Relaxed point defects in AsTeS2 (P1)

Each is one defect in a periodic cell, named by the atoms that it adds and removes. Nearby atoms may have rearranged, and its site needn't be the most stable one. Unless it was free, the lattice is the bulk crystal's, which may come from another functional.

One As vacancy (As15S32Te16, net moment 1 μB), relaxed in r2SCAN+rVV10:
63
Lattice="-3.5663 -11.4569 -0.2908 3.8269 -17.7503 7.8689 -14.8709 -16.2962 8.2455" pbc="T T T"
S -2.851 -7.774 0.383
S -4.952 -10.997 1.286
S -0.351 -5.178 1.365
Te -2.748 -16.881 3.171
Te -7.242 -17.486 3.282
Te -3.623 -10.713 3.282
Te -3.747 -13.92 3.459
Te 0.05 -8.171 3.576
Te -8.249 -13.875 3.813
Te -4.981 -8.39 4.086
S -4.887 -19.541 5.246
S -0.066 -14.521 5.363
S -4.84 -14.006 5.569
S -9.604 -13.729 5.782
S -1.337 -23.677 6.192
S -5.959 -23.292 6.233
S -10.884 -22.774 6.347
S -2.495 -17.447 6.445
As 1.508 -19.885 6.634
S -7.129 -16.713 6.722
S -11.774 -16.584 6.683
As -2.136 -25.733 6.78
As -6.87 -25.243 6.949
As -3.408 -19.474 6.972
S -8.266 -18.386 7.001
As -11.647 -24.778 7.148
As -16.117 -24.538 7.082
As -12.492 -18.685 7.267
As -8.983 -22.484 7.598
As 0.39 -23.412 7.666
As -4.233 -23.062 7.708
As -8.887 -28.21 7.892
As -0.69 -17.366 7.862
As -13.822 -27.586 8.013
As -13.749 -22.021 7.97
S -0.124 -19.549 8.19
S -3.759 -25.209 8.303
S -8.528 -24.566 8.392
S -5.075 -18.984 8.46
S -13.187 -24.099 8.711
S -14.206 -18.213 8.693
S -9.426 -18.227 8.715
S -5.631 -28.655 9.36
S -5.645 -22.575 9.421
S -10.189 -21.719 9.376
S -0.965 -23.028 9.458
S -10.273 -27.845 9.63
S -15.244 -27.457 9.755
Te -7.923 -34.265 11.139
Te -12.533 -33.698 11.083
Te -4.197 -28.909 11.274
Te -9.014 -30.936 11.527
Te -8.809 -28.165 11.514
Te -9.896 -24.834 11.539
Te -8.434 -36.93 11.625
Te -13.657 -30.457 11.616
Te -13.72 -27.656 11.628
S -14.87 -36.114 13.189
S -10.07 -36.717 13.37
S -10.247 -31.115 13.58
S -11.585 -40.188 14.34
S -12.544 -34.074 14.482
As -14.471 -45.257 15.753

Si in place of one As atom (As11S24SiTe12, charge +1), loosely relaxed in r2SCAN+rVV10:
48
Lattice="1.1081 -11.8204 -0.385 -6.6301 -5.2028 8.4422 -6.2851 -5.5271 -8.5447" pbc="T T T"
S -5.108 -16.64 -7.53
S -6.885 -11.099 -6.943
Te -5.507 -11.348 -4.987
Te -5.339 -5.526 -4.982
Te -6.543 -7.995 -4.808
Te -5.86 -14.067 -4.677
S -2.382 -14.103 -3.009
S -7.958 -7.598 -2.898
S -7.279 -13.848 -2.751
S -3.212 -8.195 -2.813
S -9.21 -17.021 -1.939
S -4.915 -11.588 -1.792
S -5.559 -5.491 -1.664
S -0.903 -5.972 -1.647
S -10.27 -11.122 -1.469
As -9.987 -19.122 -1.431
As -10.332 -13.558 -1.352
As -6.435 -7.57 -1.207
As -5.79 -13.553 -1.058
As -1.725 -8.028 -1.092
As -1.944 -2.335 -0.979
As -2.98 -11.393 -0.567
As -7.446 -16.758 -0.513
As -12.092 -16.51 -0.254
As -8.08 -10.883 -0.329
Si -12.132 -11.335 -0.186
As -3.861 -5.319 -0.126
S -11.531 -18.658 0.178
S -2.378 -13.463 0.167
S -7.489 -12.909 0.375
S -3.423 -7.499 0.358
S -8.024 -7.098 0.368
S -11.699 -13.281 0.5
S -4.242 -10.826 1.23
S -8.808 -16.326 1.262
S -9.146 -10.258 1.548
S -5.345 -4.993 1.567
Te -7.396 -16.614 3.19
Te -3.018 -11.281 3.241
Te -7.76 -10.81 3.445
Te -3.979 -13.872 3.451
Te -8.546 -13.453 3.609
Te -4.078 -5.256 3.582
Te -4.166 -8.051 3.698
Te -8.878 -7.533 3.757
S -5.274 -13.675 5.467
S -5.596 -8.389 5.631
S -6.295 -17.414 6.525

Si in place of one As atom (As11S24SiTe12, charge -1), loosely relaxed in r2SCAN+rVV10:
48
Lattice="1.1081 -11.8204 -0.385 -6.6301 -5.2028 8.4422 -6.2851 -5.5271 -8.5447" pbc="T T T"
S -5.322 -13.096 -8.265
S -5.571 -16.332 -7.713
S -7.166 -10.692 -6.986
Te -5.41 -5.139 -5.409
Te -5.332 -13.633 -5.124
Te -5.673 -10.852 -5.105
Te -6.699 -7.547 -5.07
S -2.399 -14.692 -3.32
S -7.966 -7.147 -3.068
S -6.134 -14.202 -2.893
S -3.618 -8.363 -2.817
S -4.311 -11.42 -1.96
S -0.547 -12.189 -1.934
S -9.315 -16.955 -1.835
S -1.156 -5.492 -1.701
S -9.059 -11.486 -1.606
S -5.495 -5.519 -1.501
As -6.489 -7.551 -1.373
Si -4.957 -13.344 -1.337
As -10.264 -18.934 -1.174
As -2.312 -8.601 -0.964
As -2.392 -2.531 -1.006
As -10.057 -13.39 -0.861
As -7.481 -16.832 -0.466
S -3.319 -14.252 -0.26
As -7.269 -11.212 -0.187
As -2.989 -10.999 -0.136
S -6.5 -13.357 0.18
S -8.069 -7.223 0.243
As -3.93 -5.512 0.169
S -11.976 -12.766 0.281
S -3.757 -7.756 0.539
S -8.857 -16.587 1.318
S -4.593 -10.581 1.431
S -8.698 -10.956 1.498
S -5.452 -5.346 1.887
Te -3.306 -11.439 3.267
Te -7.578 -16.817 3.351
Te -4.321 -13.986 3.621
Te -8.68 -13.626 3.846
Te -7.711 -10.994 3.802
Te -8.535 -7.805 3.75
Te -3.931 -5.304 3.766
Te -3.622 -8.035 3.964
S -5.502 -13.615 5.686
S -5.062 -8.233 5.851
As -6.205 -5.303 7.805
As -6.12 -10.565 8.165

Si in place of one As atom (As11S24SiTe12, atomic moments summing to 0.6 μB), loosely relaxed in r2SCAN+rVV10:
48
Lattice="1.1081 -11.8204 -0.385 -6.6301 -5.2028 8.4422 -6.2851 -5.5271 -8.5447" pbc="T T T"
S -6.18 -16.8 -7.349
S -6.844 -10.95 -7.017
Te -5.354 -13.86 -5.059
Te -5.372 -11.057 -5.121
Te -5.845 -5.289 -5.073
Te -6.568 -7.97 -4.812
S -2.492 -14.638 -3.202
S -6.268 -14.127 -2.828
S -3.32 -8.048 -2.828
S -7.818 -7.891 -2.764
S -9.092 -17.062 -1.959
S -4.513 -11.2 -1.975
S -0.598 -12.128 -1.884
S -9.374 -11.36 -1.679
S -0.942 -5.847 -1.677
S -5.553 -5.625 -1.546
As -9.95 -19.122 -1.436
Si -5.13 -13.132 -1.323
As -1.783 -7.969 -1.152
As -6.314 -7.726 -1.053
As -10.257 -13.335 -0.938
As -2.529 -2.358 -0.866
As -7.352 -16.893 -0.458
As -12.1 -16.433 -0.349
As -7.565 -11.041 -0.339
S -3.484 -13.968 -0.187
As -3.123 -10.769 -0.214
As -3.923 -5.336 0.031
S -11.58 -18.634 0.094
S -6.735 -13.137 0.141
S -12.07 -12.807 0.371
S -7.998 -7.262 0.424
S -3.31 -7.484 0.456
S -8.795 -16.541 1.261
S -8.98 -10.759 1.389
S -4.682 -10.481 1.36
S -5.377 -5.218 1.776
Te -3.362 -11.23 3.23
Te -7.517 -16.841 3.282
Te -4.126 -13.889 3.38
Te -7.715 -11.009 3.416
Te -8.537 -13.618 3.72
Te -3.941 -5.237 3.707
Te -8.646 -7.792 3.846
Te -3.943 -8.006 3.927
S -5.263 -13.723 5.493
S -5.37 -8.106 5.845
As -6.429 -5.229 8.186

Rh in place of one As atom (As11RhS24Te12), loosely relaxed in r2SCAN+rVV10:
48
Lattice="1.1081 -11.8204 -0.385 -6.6301 -5.2028 8.4422 -6.2851 -5.5271 -8.5447" pbc="T T T"
S -5.921 -16.393 -7.842
S -5.03 -13.094 -7.847
S -6.991 -10.547 -7.079
Te -4.804 -16.772 -5.805
Te -5.67 -10.835 -5.088
Te -6.552 -7.63 -5.023
Te -6.034 -13.599 -4.879
S -2.595 -14.005 -3.083
S -2.946 -8.475 -2.883
S -7.711 -7.509 -2.907
S -7.299 -13.643 -2.837
S -10.074 -11.225 -1.796
S -5.171 -5.6 -1.768
S -9.214 -17.219 -1.712
S -4.825 -11.538 -1.612
As -6.1 -7.632 -1.328
As -10.596 -13.45 -1.192
As -1.454 -8.229 -1.171
As -1.974 -2.23 -1.19
As -5.835 -13.496 -1.099
As -7.163 -16.89 -0.682
Rh -12.164 -10.454 -0.68
As -9.829 -19.03 -0.514
As -8.179 -10.833 -0.445
As -12.127 -16.264 -0.295
As -3.514 -5.484 -0.21
As -3.059 -11.53 -0.108
S -2.379 -13.67 0.112
S -7.594 -12.888 0.25
S -12.089 -12.594 0.234
S -3.102 -7.68 0.314
S -7.655 -7.16 0.317
S -8.275 -16.265 1.197
S -9.511 -10.42 1.353
S -4.966 -5.116 1.504
S -4.577 -11.597 1.6
Te -7.051 -16.8 3.239
Te -8.146 -10.752 3.327
Te -8.373 -13.54 3.484
Te -3.734 -5.719 3.464
Te -9.209 -7.535 3.631
Te -3.447 -11.772 3.721
Te -4.377 -8.405 3.677
Te -3.742 -14.54 4.25
S -5.777 -8.241 5.616
S -6.707 -17.172 6.303
S -4.907 -14.541 6.421
S -7.314 -11.345 6.617

Rh in place of one As atom (As11RhS24Te12, charge +1, atomic moments summing to 0.6 μB), loosely relaxed in r2SCAN+rVV10:
48
Lattice="1.1081 -11.8204 -0.385 -6.6301 -5.2028 8.4422 -6.2851 -5.5271 -8.5447" pbc="T T T"
S -6.249 -16.962 -7.322
S -6.568 -11.036 -7.112
Te -5.748 -13.971 -5.087
Te -5.199 -11.194 -5.149
Te -5.98 -5.421 -4.989
Te -6.502 -8.161 -4.762
S -6.634 -14.054 -2.903
S -3.036 -8.333 -2.729
S -7.783 -8.166 -2.744
S -3.035 -14.372 -2.449
S -8.782 -17.203 -1.939
S -4.599 -11.234 -1.91
S -0.617 -11.97 -1.811
S -9.476 -11.249 -1.825
S -0.717 -6.029 -1.714
S -5.543 -5.805 -1.735
As -9.642 -19.252 -1.407
Rh -4.998 -13.422 -1.434
As -10.391 -13.255 -1.301
As -6.215 -7.91 -1.089
As -1.538 -8.049 -1.026
As -1.427 -13.828 -0.846
As -7.094 -17.014 -0.386
As -11.815 -16.581 -0.44
As -7.654 -11.103 -0.41
As -3.764 -5.406 -0.358
As -12.66 -10.688 -0.305
As -3.343 -10.765 -0.098
S -6.885 -13.183 -0.042
S -11.284 -18.729 0.12
S -12.059 -12.797 0.227
S -3.315 -13.079 0.297
S -3.237 -7.474 0.421
S -7.73 -7.358 0.531
S -8.6 -16.651 1.301
S -9.137 -10.881 1.319
S -5.055 -4.673 1.388
S -4.95 -10.486 1.464
Te -7.876 -11.024 3.347
Te -7.533 -17.097 3.392
Te -3.887 -13.697 3.425
Te -3.552 -10.912 3.397
Te -3.767 -5.023 3.41
Te -4.443 -7.706 3.551
Te -8.296 -13.719 3.753
Te -9.581 -7.837 4.224
S -4.973 -13.85 5.552
S -5.68 -7.699 5.602

Rh in place of one As atom (As11RhS24Te12, charge -2), relaxed in r2SCAN+rVV10:
48
Lattice="1.1081 -11.8204 -0.385 -6.6301 -5.2028 8.4422 -6.2851 -5.5271 -8.5447" pbc="T T T"
S -5.015 -13.635 -8.096
S -5.814 -16.664 -7.347
S -6.753 -10.997 -7.084
Te -5.439 -11.217 -5.09
Te -5.89 -5.273 -4.896
Te -6.395 -8.017 -4.767
Te -6.016 -13.913 -4.692
S -2.15 -13.772 -3.075
S -2.987 -8.358 -2.947
S -7.741 -7.842 -2.772
S -7.331 -13.56 -2.709
S -9.321 -17.012 -2.099
S -4.819 -11.435 -1.726
S -10.163 -11.223 -1.68
S -5.255 -5.704 -1.63
As -1.415 -8.247 -1.264
As -10.401 -20.096 -1.177
As -7.436 -16.764 -1.014
As -10.394 -13.577 -1.035
As -5.845 -13.303 -0.997
As -6.296 -7.671 -1.024
As -1.728 -2.032 -0.955
As -8.288 -10.624 -0.495
As -11.877 -16.671 -0.324
As -2.997 -11.342 -0.256
As -3.527 -5.594 -0.136
Rh -11.911 -10.546 -0.047
S -2.411 -13.496 0.112
S -3.047 -7.786 0.282
S -8.023 -7.026 0.275
S -7.568 -12.599 0.357
S -11.703 -13.04 0.602
S -8.579 -16.055 0.87
S -9.726 -10.073 1.221
S -4.38 -11.083 1.467
S -5.05 -5.31 1.514
Te -7.145 -16.319 2.792
Te -8.426 -10.51 3.256
Te -8.469 -13.274 3.412
Te -3.771 -14.083 3.701
Te -3.214 -11.3 3.72
Te -8.681 -7.189 3.682
Te -4.014 -5.452 3.684
Te -4.361 -8.298 3.83
S -5.378 -14.277 5.454
S -5.674 -8.381 5.834
S -7.261 -11.374 6.649
S -6.332 -17.074 6.658

Rh in place of one As atom (As11RhS24Te12, charge -4), loosely relaxed in r2SCAN+rVV10:
48
Lattice="1.1081 -11.8204 -0.385 -6.6301 -5.2028 8.4422 -6.2851 -5.5271 -8.5447" pbc="T T T"
S -5.115 -13.698 -8.123
S -5.836 -16.741 -7.456
S -6.796 -11.034 -7.031
Te -5.477 -11.159 -5.029
Te -6.093 -5.242 -4.887
Te -5.911 -13.91 -4.688
Te -6.51 -8.029 -4.732
S -2.172 -14.203 -3.193
S -3.004 -7.852 -3.125
S -7.211 -13.617 -2.693
S -7.805 -7.964 -2.697
S -9.269 -16.893 -2.076
S -10.134 -11.188 -1.782
S -4.724 -11.419 -1.712
S -5.428 -5.666 -1.616
As -1.508 -8.1 -1.416
As -10.384 -20.088 -1.207
As -10.329 -13.434 -1.219
As -1.664 -2.157 -1.142
As -5.786 -13.277 -0.936
As -6.384 -7.642 -0.938
As -7.511 -16.667 -0.811
As -2.814 -11.441 -0.345
As -11.873 -16.694 -0.242
Rh -11.902 -10.563 -0.242
As -3.66 -5.507 -0.143
S -2.341 -13.614 -0.027
S -3.095 -7.716 0.186
S -8.126 -7.018 0.347
S -11.756 -13.067 0.403
S -7.574 -12.706 0.357
As -8.128 -10.371 0.563
S -8.772 -16.106 1.041
S -10.197 -10.261 1.316
S -4.201 -11.138 1.398
S -5.033 -5.259 1.594
Te -7.432 -16.421 3.036
Te -7.391 -10.517 3.158
Te -8.337 -13.155 3.28
Te -8.786 -7.381 3.525
Te -3.815 -14.081 3.675
Te -3.118 -11.31 3.654
Te -4.269 -8.255 3.757
Te -4.093 -5.402 3.974
S -5.398 -14.18 5.45
S -5.606 -8.522 5.707
S -6.415 -17.176 6.414
S -7.232 -11.247 6.709

Ti in place of one As atom (As11S24Te12Ti, charge +1), loosely relaxed in r2SCAN+rVV10:
48
Lattice="1.1081 -11.8204 -0.385 -6.6301 -5.2028 8.4422 -6.2851 -5.5271 -8.5447" pbc="T T T"
S -5.153 -16.385 -7.222
S -7.125 -11.43 -6.907
Te -5.327 -5.972 -5.167
Te -5.645 -11.531 -5.003
Te -6.997 -8.166 -4.946
Te -5.692 -14.241 -4.473
S -1.771 -14.193 -2.997
S -8.207 -7.423 -3.009
S -3.667 -8.108 -2.873
S -7.062 -13.969 -2.524
S -9.341 -16.881 -1.961
As -10.251 -18.979 -1.828
S -4.678 -11.695 -1.747
S -1.346 -5.892 -1.628
S -5.893 -5.304 -1.585
S -9.912 -11.383 -1.51
As -6.689 -7.432 -1.299
As -10.134 -13.725 -1.175
As -2.205 -7.929 -1.099
As -5.542 -13.582 -0.873
As -2.551 -11.516 -0.841
As -1.445 -2.331 -0.842
As -7.735 -16.73 -0.359
As -7.881 -10.941 -0.405
S -11.831 -18.773 -0.207
As 0.475 -5.869 -0.221
As -4.231 -5.18 -0.016
S -2.112 -13.493 0.117
S -8.295 -7.116 0.28
Ti -11.557 -11.249 0.394
S -3.859 -7.383 0.365
S -7.238 -12.844 0.551
S -11.366 -13.497 0.716
S -3.372 -10.439 1.041
S -9.278 -10.219 1.291
S -9.223 -16.643 1.351
S -5.662 -5.026 1.766
Te -2.351 -11.343 2.995
Te -3.949 -13.581 3.111
Te -7.661 -16.426 3.176
Te -8.243 -10.688 3.463
Te -8.877 -13.372 3.639
Te -4.252 -5.266 3.694
Te -4.043 -8.05 3.841
Te -8.145 -7.269 3.883
S -5.387 -13.095 4.994
S -5.4 -8.554 5.781
S -6.874 -5.658 7.193

Ti in place of one As atom (As11S24Te12Ti, charge -1), loosely relaxed in r2SCAN+rVV10:
48
Lattice="1.1081 -11.8204 -0.385 -6.6301 -5.2028 8.4422 -6.2851 -5.5271 -8.5447" pbc="T T T"
S -5.059 -13.505 -7.68
S -6.846 -10.847 -6.791
Te -4.72 -16.866 -6.344
Te -6.361 -7.694 -5.238
Te -5.565 -11.177 -4.77
Te -6.269 -13.84 -4.501
S -2.638 -14.008 -3.723
S -7.534 -7.248 -3.162
S -2.862 -8.388 -2.77
S -7.546 -13.5 -2.502
S -9.383 -16.778 -1.942
As -2.036 -2.346 -1.832
S -5.01 -5.514 -1.658
S -4.832 -11.611 -1.571
S -0.571 -6.164 -1.512
S -10.116 -10.967 -1.377
As -6.113 -7.489 -1.409
As -7.261 -16.686 -1.124
As -10.547 -13.265 -1.047
As -1.407 -8.255 -1.016
As -5.938 -13.446 -0.889
Ti -11.507 -22.294 -0.803
As -10.19 -19.887 -0.489
S -2.314 -14.081 -0.417
As -2.945 -11.918 -0.209
As -8.104 -10.651 -0.161
As -11.942 -16.561 0.042
S -7.878 -6.997 -0.035
S -12.413 -12.876 0.098
As -3.532 -5.558 0.082
S -3.124 -7.789 0.419
S -7.545 -12.68 0.54
S -8.332 -15.964 0.766
S -0.322 -10.998 0.768
S -4.092 -12.323 1.637
S -5.184 -5.468 1.639
S -9.255 -10.284 1.774
Te -7.916 -19.146 2.736
Te -7.143 -16.515 2.801
Te -3.947 -4.862 3.64
Te -8.12 -13.366 3.723
Te -7.786 -10.608 3.654
Te -4.03 -14.241 3.835
Te -3.968 -8.446 3.782
Te -3.166 -11.167 4.158
S -5.463 -8.246 5.631
S -6.818 -17.239 6.046
S -5.132 -14.781 6.24

V in place of one Te atom (As12S24Te11V, charge +1), loosely relaxed in r2SCAN+rVV10:
48
Lattice="1.1081 -11.8204 -0.385 -6.6301 -5.2028 8.4422 -6.2851 -5.5271 -8.5447" pbc="T T T"
S -6.89 -11.583 -7.006
S -5.055 -16.498 -6.516
Te -5.509 -11.975 -5.087
Te -5.058 -7.978 -4.696
Te -6.247 -14.549 -4.41
V -5.428 -5.528 -4.275
S -7.423 -6.707 -3.688
S -1.912 -14.209 -2.992
S -7.636 -14.073 -2.437
S -2.788 -9.366 -2.436
S -9.277 -16.978 -2.19
As -10.113 -19.103 -2.076
S -5.248 -11.88 -1.762
S -5.458 -5.216 -1.826
S -9.258 -10.994 -1.696
As -6.457 -7.313 -1.721
S -1.231 -6.352 -1.649
S -0.143 -11.918 -1.158
As -9.911 -13.11 -1.118
As -3.101 -11.889 -0.97
As -6.11 -13.664 -0.719
As -1.83 -2.295 -0.68
As -7.678 -16.855 -0.586
As -1.926 -8.239 -0.617
S -11.525 -18.954 -0.296
S -8.064 -7.192 -0.121
S -2.783 -13.958 -0.032
As -7.81 -10.569 0.03
As -3.891 -5.313 0.001
As -12.114 -10.643 0.106
S -3.913 -7.532 0.299
S -11.555 -12.742 0.512
S -7.463 -12.644 0.879
S -3.718 -10.628 0.858
S -9.097 -16.914 1.203
S -9.566 -9.821 1.347
S -5.581 -5.03 1.52
Te -2.478 -11.451 2.733
Te -4.012 -13.718 2.948
Te -7.624 -16.564 3.073
Te -4.125 -5.206 3.436
Te -9.477 -10.371 3.687
Te -4.099 -7.961 3.712
Te -8.845 -13.625 3.862
Te -8.095 -7.423 3.998
S -5.387 -13.191 4.863
S -5.208 -7.922 5.866
As -5.966 -11.282 8.08

V in place of one Te atom (As12S24Te11V, charge -1), loosely relaxed in r2SCAN+rVV10:
48
Lattice="1.1081 -11.8204 -0.385 -6.6301 -5.2028 8.4422 -6.2851 -5.5271 -8.5447" pbc="T T T"
As -5.953 -11.636 -8.444
S -6.764 -12.374 -6.46
S -4.433 -5.064 -5.765
Te -7.185 -10.518 -4.963
Te -7.458 -6.924 -4.851
Te -5.154 -15.025 -4.847
V -5.654 -5.668 -3.918
S -6.932 -14.3 -3.253
S -3.911 -7.272 -3.219
S -8.564 -8.405 -2.801
S -4.495 -12.222 -2.436
S -2.199 -2.178 -2.312
S -9.593 -16.981 -1.933
S -9.089 -11.565 -1.859
As -10.291 -19.117 -1.85
S -6.375 -5.736 -1.787
As -5.458 -14.136 -1.59
As -9.751 -13.604 -1.223
As -2.674 -7.606 -1.245
S -1.55 -5.657 -1.194
As -7.28 -7.948 -1.101
As -2.814 -11.773 -1.023
As -7.113 -11.276 -0.736
S -12.099 -19.007 -0.398
As -7.975 -16.853 -0.29
As -1.467 -2.217 -0.122
S -7.656 -19.042 0.091
S -2.539 -13.751 0.12
S -6.794 -13.324 0.132
S 0.305 -11.935 0.09
As -4.866 -5.143 0.069
S -4.281 -7.38 0.296
As -11.434 -10.903 0.487
S -4.117 -10.661 0.517
S -11.106 -13.153 0.575
S -8.164 -10.254 1.058
S -5.23 -16.619 1.226
S -9.444 -16.812 1.492
Te -2.986 -11.033 2.615
Te -4.026 -13.581 2.935
Te -3.676 -5.037 3.149
Te -7.136 -10.737 3.162
Te -8.092 -16.097 3.368
Te -4.032 -7.796 3.525
Te -8.682 -12.925 3.689
Te -7.44 -6.253 4.491
S -5.393 -13.316 4.897
S -5.096 -8.135 5.681

P in place of one S atom (As12PS23Te12, charge +1), relaxed in r2SCAN+rVV10:
48
Lattice="1.1081 -11.8204 -0.385 -6.6301 -5.2028 8.4422 -6.2851 -5.5271 -8.5447" pbc="T T T"
S -6.294 -17.04 -7.335
S -6.665 -10.996 -7.106
Te -5.428 -11.264 -5.07
Te -6.012 -5.347 -4.988
Te -5.862 -14.028 -4.864
Te -6.28 -8.08 -4.639
P -7.51 -14.204 -3.033
S -2.784 -14.127 -3.012
S -3.105 -8.358 -2.796
S -7.675 -7.998 -2.688
S -9.067 -17.252 -2.068
S -0.363 -12 -1.978
S -5.228 -11.357 -1.829
S -9.465 -10.949 -1.656
S -0.735 -6.055 -1.74
S -5.392 -5.709 -1.473
As -9.798 -19.319 -1.42
As -6.087 -13.392 -1.284
As -10.16 -13.081 -1.181
As -1.498 -8.157 -1.217
As -2.341 -2.197 -0.971
As -6.245 -7.755 -0.915
As -7.345 -16.889 -0.595
As -3.368 -11.302 -0.452
As -11.877 -16.592 -0.396
As -12.623 -10.663 -0.268
As -7.94 -10.679 0.012
As -3.671 -5.526 0.008
S -11.378 -18.769 0.129
S -2.956 -13.478 0.084
S -11.996 -12.827 0.131
S -7.481 -12.91 0.414
S -3.068 -7.686 0.382
S -7.952 -7.173 0.509
S -8.742 -16.302 1.113
S -4.634 -10.833 1.385
S -9.513 -10.427 1.585
S -5.016 -5.47 1.876
Te -7.533 -16.69 3.158
Te -4.128 -13.996 3.297
Te -3.291 -11.285 3.299
Te -8.197 -19.391 3.364
Te -8.501 -13.484 3.589
Te -8.175 -10.705 3.584
Te -3.581 -4.715 3.636
Te -3.033 -7.765 3.982
S -4.988 -7.92 5.393
S -5.113 -14.056 5.482

P in place of one S atom (As12PS23Te12, charge -1), loosely relaxed in r2SCAN+rVV10:
48
Lattice="1.1081 -11.8204 -0.385 -6.6301 -5.2028 8.4422 -6.2851 -5.5271 -8.5447" pbc="T T T"
S -6.221 -16.995 -7.259
S -6.464 -10.964 -7.033
Te -6.151 -5.415 -4.785
Te -6.012 -14.027 -4.682
Te -6.415 -8.261 -4.659
Te -5.343 -11.305 -4.344
S -2.535 -14.023 -3.086
S -7.451 -14.052 -2.765
S -3.061 -8.455 -2.746
S -7.692 -8.171 -2.621
S -8.906 -17.173 -2.043
P -5.356 -11.342 -1.786
S -9.601 -11.18 -1.76
S -5.41 -5.782 -1.679
As -9.746 -19.233 -1.463
As -10.341 -13.291 -1.216
As -5.954 -13.541 -1.118
As -1.472 -8.116 -1.121
As -2.124 -2.119 -1.014
As -6.187 -7.817 -0.945
As -3.251 -11.299 -0.692
As -7.213 -16.894 -0.557
As -11.892 -16.5 -0.339
As -3.616 -5.412 -0.283
As -8.047 -10.794 -0.123
As -12.458 -10.636 -0.111
S -2.731 -13.431 0.006
S -11.257 -18.7 0.128
S -11.97 -12.829 0.323
S -3.088 -7.505 0.405
S -7.503 -12.941 0.46
S -7.855 -7.213 0.511
S -4.518 -10.788 1.138
S -8.598 -16.333 1.17
S -5.025 -4.924 1.442
S -9.55 -10.45 1.554
Te -7.248 -16.658 3.136
Te -3.195 -11.157 3.121
Te -3.712 -13.871 3.357
Te -8.203 -10.767 3.537
Te -3.754 -5.253 3.454
Te -8.527 -13.547 3.61
Te -4.274 -7.971 3.621
Te -8.991 -7.526 3.714
S -4.996 -13.815 5.39
S -5.578 -7.969 5.641
S -6.752 -17.092 6.514
S -7.342 -11.322 6.618

P in place of one S atom (As12PS23Te12, atomic moments summing to 0.6 μB), loosely relaxed in r2SCAN+rVV10:
48
Lattice="1.1081 -11.8204 -0.385 -6.6301 -5.2028 8.4422 -6.2851 -5.5271 -8.5447" pbc="T T T"
S -6.369 -16.807 -7.337
S -6.223 -10.952 -6.927
Te -5.013 -16.956 -5.365
Te -6.774 -12.781 -5.072
Te -6.203 -7.88 -4.741
Te -4.722 -11.299 -4.06
S -2.694 -14.123 -3.128
S -7.216 -14.162 -2.864
S -2.986 -8.479 -2.764
S -7.561 -8.032 -2.76
S -8.953 -17.251 -2.074
S -0.307 -11.905 -2.026
S -9.703 -11.263 -1.755
S -5.277 -5.752 -1.664
P -5.309 -11.358 -1.646
As -9.681 -19.34 -1.468
As -5.929 -13.612 -1.134
As -10.478 -13.322 -1.124
As -1.439 -8.235 -1.079
As -2.245 -2.152 -1.078
As -6.115 -7.779 -1.015
As -7.191 -16.919 -0.664
As -3.237 -11.273 -0.472
As -11.78 -16.687 -0.35
As -8.084 -10.849 -0.183
As -12.653 -10.587 -0.206
As -3.547 -5.445 -0.205
S -2.741 -13.44 0.069
S -11.171 -18.82 0.175
S -12.17 -12.767 0.324
S -7.504 -12.948 0.428
S -7.791 -7.2 0.446
S -3.014 -7.562 0.47
S -8.548 -16.314 1.085
S -4.601 -10.848 1.294
S -9.538 -10.485 1.541
S -5.009 -4.979 1.478
Te -7.295 -16.736 3.095
Te -3.311 -11.208 3.303
Te -3.739 -13.97 3.406
Te -8.152 -10.784 3.489
Te -8.405 -13.556 3.602
Te -3.857 -5.328 3.552
Te -4.478 -8.065 3.675
Te -9.139 -7.585 3.673
S -4.992 -14.009 5.456
S -5.704 -8.059 5.731
S -7.25 -11.446 6.695

N in place of one S atom (As12NS23Te12, charge +1), loosely relaxed in r2SCAN+rVV10:
48
Lattice="1.1081 -11.8204 -0.385 -6.6301 -5.2028 8.4422 -6.2851 -5.5271 -8.5447" pbc="T T T"
As -5.767 -11.426 -8.631
S -5.464 -13.635 -8.224
S -5.803 -8.232 -7.945
S -5.39 -16.734 -7.792
S -7.206 -11.231 -6.8
Te -6.978 -7.867 -5.519
Te -5.443 -5.566 -5.373
Te -8.688 -13.26 -4.866
Te -5.865 -10.534 -4.927
Te -5.976 -13.707 -4.348
S -2.766 -14.358 -3.242
S -3.63 -7.932 -3.117
S -8.034 -7.408 -3.071
S -9.663 -14.144 -2.843
S -9.78 -17.328 -1.883
S -8.352 -10.983 -1.786
As -5.532 -13.633 -1.674
S -4.805 -11.462 -1.745
S -1.168 -5.932 -1.66
As -2.072 -8.04 -1.471
S -5.685 -5.333 -1.419
As -6.663 -7.418 -1.309
As -10.358 -19.385 -1.178
As -2.241 -2.538 -1.217
As -9.006 -13.033 -0.997
As -7.883 -16.775 -0.714
N -7.197 -13.558 -0.718
As -12.232 -11.534 -0.578
As -2.899 -11.496 -0.458
S -2.579 -13.674 0.051
As -7.218 -10.463 0.089
As -4.047 -5.437 0.146
S -3.545 -7.659 0.23
S -8.261 -6.991 0.32
S -6.813 -12.762 0.72
S -9.126 -16.203 1.133
S -9.09 -10.196 1.329
S -3.937 -10.927 1.512
S -5.212 -5.656 2.138
Te -8.215 -19.341 3.116
Te -7.841 -16.578 3.128
Te -2.667 -11.876 3.279
Te -4.331 -14.15 3.446
Te -8.851 -13.311 3.352
Te -8.043 -10.658 3.447
Te -3.771 -4.765 3.834
S -5.512 -14.093 5.549
S -6.745 -17.636 6.254
